Relaxed point defects in ZrNb5C4 (C2/m)

Each is one defect in a periodic cell, named by the atoms that it adds and removes. Nearby atoms may have rearranged, and its site needn't be the most stable one. Unless it was free, the lattice is the bulk crystal's, which may come from another functional.

One interstitial B atom (BC32Nb40Zr8), relaxed in LDA with the lattice free:
81
Lattice="13.6619 0 0.0476 -12.0927 -6.2588 -6.1399 -12.0927 6.2588 -6.1399" pbc="T T T"
C -22.009 -0.002 -11.77
Nb -19.859 -0.002 -11.353
C -10.911 -1.569 -10.677
C -17.707 -0.002 -10.666
C -10.911 1.565 -10.677
Nb -8.782 -1.543 -10.266
Nb -15.573 -0.002 -10.281
Nb -8.782 1.538 -10.266
Nb -18.151 -1.562 -9.221
Nb -11.265 -0.002 -9.204
Nb -18.151 1.558 -9.221
B -9.156 -0.002 -8.699
Nb -13.891 -1.57 -8.153
Nb -13.891 1.565 -8.153
Nb -7.044 -3.143 -8.12
Nb -7.041 -0.002 -8.085
Nb -7.044 3.139 -8.12
C -11.772 -1.566 -7.775
C -11.772 1.562 -7.775
C -4.914 -3.132 -7.725
C -4.867 -0.002 -7.72
C -4.914 3.128 -7.725
Nb -9.599 -4.681 -7.095
Nb -2.775 -3.132 -7.059
Nb -9.584 -1.535 -7.101
Nb -2.761 -0.002 -7.053
Nb -9.584 1.53 -7.101
Nb -2.775 3.128 -7.059
Nb -9.599 4.676 -7.095
C -7.457 -4.699 -6.682
C -0.625 -3.132 -6.666
C -7.442 -1.578 -6.657
C -0.616 -0.002 -6.663
C -7.442 1.574 -6.657
C -0.625 3.128 -6.666
C -7.457 4.695 -6.682
Zr -12.094 -3.128 -6.171
Zr -12.097 -0.002 -6.155
Zr -12.094 3.123 -6.171
Zr -5.27 -4.697 -6.126
Zr -5.257 -1.568 -6.122
Zr -5.257 1.564 -6.122
Zr -5.27 4.692 -6.126
C -3.084 -4.696 -5.581
C -9.902 -3.132 -5.607
C -3.073 -1.568 -5.575
C -9.904 -0.002 -5.589
C -3.073 1.563 -5.575
C -9.902 3.127 -5.607
C -3.084 4.691 -5.581
Nb -0.938 -4.693 -5.189
Nb -7.771 -3.139 -5.198
Nb -0.931 -1.569 -5.186
Nb -7.752 -0.002 -5.174
Nb -0.931 1.565 -5.186
Nb -7.771 3.135 -5.198
Nb -0.938 4.688 -5.189
C -5.611 -3.134 -4.522
C 1.214 -1.566 -4.519
C -5.604 -0.002 -4.52
C 1.214 1.562 -4.519
C -5.611 3.13 -4.522
Nb -3.476 -3.134 -4.137
Nb 3.348 -1.583 -4.119
Nb -3.473 -0.002 -4.136
Nb 3.348 1.579 -4.119
Nb -3.476 3.13 -4.137
Nb 0.79 -3.109 -3.067
Nb -6.051 -1.57 -3.082
Nb 0.784 -0.002 -3.068
Nb -6.051 1.566 -3.082
Nb 0.79 3.104 -3.067
Nb -1.806 -1.57 -2.016
Nb 5.042 -0.002 -1.983
Nb -1.806 1.565 -2.016
C 0.332 -1.568 -1.635
C 7.17 -0.002 -1.59
C 0.332 1.563 -1.635
Nb 9.317 -0.002 -0.921
C 11.461 -0.002 -0.529
Zr -0.017 -0.002 -0.049
